Relaxed structures: P63/mmc Ru(0001) on P212121 BeO2H2(101)

6 cells of Ru(0001) on 1 of BeO2H2(101), with [1-100] along [010]; the film is strained by +1.9% and −2.4% in the plane and +0.3% along its normal. The learned potential PET-MAD placed the film on the substrate, for up to three pairs of terminations. DFT then relaxed up to 6 Å on each side of the interface, with the rest of the substrate held and the rest of the film rigid, and the same atoms of each slab alone.

The interface (Be20H40O40Ru36), relaxed in r2SCAN+rVV10:
136
Lattice="4.5644 0 0 0 8.2491 0 0 0 44.8" pbc="T T F"
H 0.233 6.666 6.574
O 4.046 6.993 7.066
H 2.451 4.938 7.311
H 4.278 0.174 7.566
O 4.24 1.011 8.151
O 2.675 4.994 8.242
H 4.12 3.844 8.261
O 0.467 3.542 8.43
Be 3.635 6.351 8.443
Be 0.722 2.034 8.531
H 1.782 7.224 9.13
Be 1.35 4.705 9.162
O 2.721 7.423 9.29
Be 3.232 0.699 9.37
O 0.376 5.989 9.355
O 1.944 1.692 9.453
H 2.094 2.497 9.989
H 0.281 6.143 10.31
H 0.487 0.843 10.579
O 1.824 4.2 10.636
O 4.107 0.942 10.766
H 2.765 4.224 10.882
H 2.607 7.22 11.071
H 4.245 2.687 11.334
O 4.152 3.489 11.879
Be 0.917 4.402 11.986
O 2.695 7.368 12.035
O 0.455 5.956 12.157
H 4.073 6.193 12.247
Be 3.648 0.448 12.253
H 1.791 1.334 12.914
Be 1.366 7.079 12.908
O 2.737 1.571 13.005
O 0.413 0.159 13.126
Be 3.199 3.125 13.175
O 1.87 4.038 13.283
H 1.95 4.854 13.821
H 0.332 0.302 14.093
H 0.491 3.349 14.258
O 1.827 6.577 14.389
O 4.11 3.331 14.511
H 2.773 6.559 14.642
H 2.614 1.356 14.806
H 4.232 5.054 15.078
O 4.152 5.87 15.617
Be 0.917 6.783 15.724
O 2.695 1.5 15.773
O 0.455 0.088 15.895
H 4.073 0.325 15.985
Be 3.648 2.829 15.991
Be 1.366 1.211 16.646
H 1.791 3.715 16.652
O 2.737 3.952 16.742
O 0.413 2.54 16.864
Be 3.199 5.506 16.913
O 1.87 6.419 17.021
H 1.95 7.235 17.559
H 0.332 2.684 17.831
H 0.491 5.73 17.995
O 1.827 0.709 18.127
O 4.11 5.712 18.248
H 2.773 0.691 18.38
H 2.614 3.737 18.544
H 4.232 7.436 18.816
O 4.152 0.002 19.355
Be 0.917 0.915 19.462
O 2.695 3.881 19.511
O 0.455 2.469 19.633
H 4.073 2.706 19.723
Be 3.648 5.21 19.729
Be 1.366 3.592 20.384
H 1.791 6.096 20.39
O 2.737 6.333 20.48
O 0.413 4.921 20.602
Be 3.199 7.887 20.651
O 1.87 0.551 20.758
H 1.956 1.348 21.313
H 0.324 5.066 21.564
H 0.49 8.068 21.757
O 1.822 3.108 21.881
O 4.11 8.082 21.993
H 2.769 3.169 22.07
H 2.549 6.151 22.268
H 4.395 1.524 22.688
O 4.263 2.322 23.238
O 2.618 6.301 23.23
Be 0.958 3.33 23.286
O 0.425 4.849 23.407
H 4.041 5.046 23.499
Be 3.597 7.589 23.457
O 2.698 0.51 24.121
Be 3.067 1.989 24.198
Be 1.314 5.992 24.152
H 1.81 0.226 24.394
O 0.326 7.266 24.396
O 1.994 3.037 24.493
H 2.111 3.838 25.053
H 0.189 7.495 25.341
O 2.016 5.463 25.527
H 2.946 5.737 25.521
Ru 4.035 1.277 27.695
Ru 1.746 2.614 27.688
Ru 4.031 3.981 27.721
Ru 1.728 5.422 27.654
Ru 4.029 6.836 27.737
Ru 1.747 8.187 27.706
Ru 2.487 4.03 29.734
Ru 2.487 1.285 29.752
Ru 0.202 2.659 29.761
Ru 0.196 5.403 29.76
Ru 2.485 6.784 29.754
Ru 0.203 8.156 29.774
Ru 4.016 1.284 31.894
Ru 1.738 2.664 31.885
Ru 4.013 4.037 31.882
Ru 1.734 5.404 31.88
Ru 4.015 6.774 31.886
Ru 1.74 8.152 31.889
Ru 2.49 1.282 34.039
Ru 0.208 2.657 34.039
Ru 2.49 4.032 34.039
Ru 0.208 5.407 34.039
Ru 2.49 6.781 34.039
Ru 0.208 8.156 34.039
Ru 4.029 1.283 36.192
Ru 1.747 2.658 36.192
Ru 4.029 4.032 36.192
Ru 1.747 5.407 36.192
Ru 4.029 6.782 36.192
Ru 1.747 8.157 36.192
Ru 2.483 1.283 38.25
Ru 0.201 2.658 38.25
Ru 2.483 4.032 38.25
Ru 0.201 5.407 38.25
Ru 2.483 6.782 38.25
Ru 0.201 8.157 38.25

The strained slab of P63/mmc Ru(0001) alone (Ru36), relaxed in r2SCAN+rVV10:
36
Lattice="4.5644 0 0 0 8.2491 0 0 0 24" pbc="T T F"
Ru 4.018 1.291 6.72
Ru 1.736 2.666 6.72
Ru 4.018 4.041 6.72
Ru 1.736 5.415 6.72
Ru 4.018 6.791 6.72
Ru 1.736 8.165 6.72
Ru 2.477 1.291 8.775
Ru 0.195 2.666 8.775
Ru 2.477 4.041 8.775
Ru 0.195 5.416 8.775
Ru 2.477 6.79 8.775
Ru 0.195 8.165 8.775
Ru 4.012 1.291 10.909
Ru 1.73 2.666 10.909
Ru 4.012 4.041 10.909
Ru 1.73 5.416 10.91
Ru 4.012 6.791 10.909
Ru 1.73 8.165 10.909
Ru 2.485 1.291 13.06
Ru 0.203 2.666 13.06
Ru 2.485 4.041 13.06
Ru 0.203 5.416 13.06
Ru 2.485 6.791 13.06
Ru 0.203 8.165 13.06
Ru 4.024 1.292 15.213
Ru 1.742 2.667 15.213
Ru 4.024 4.042 15.213
Ru 1.742 5.416 15.213
Ru 4.024 6.791 15.213
Ru 1.742 8.166 15.213
Ru 2.479 1.292 17.271
Ru 0.197 2.667 17.271
Ru 2.479 4.042 17.271
Ru 0.197 5.417 17.271
Ru 2.479 6.791 17.271
Ru 0.197 8.166 17.271
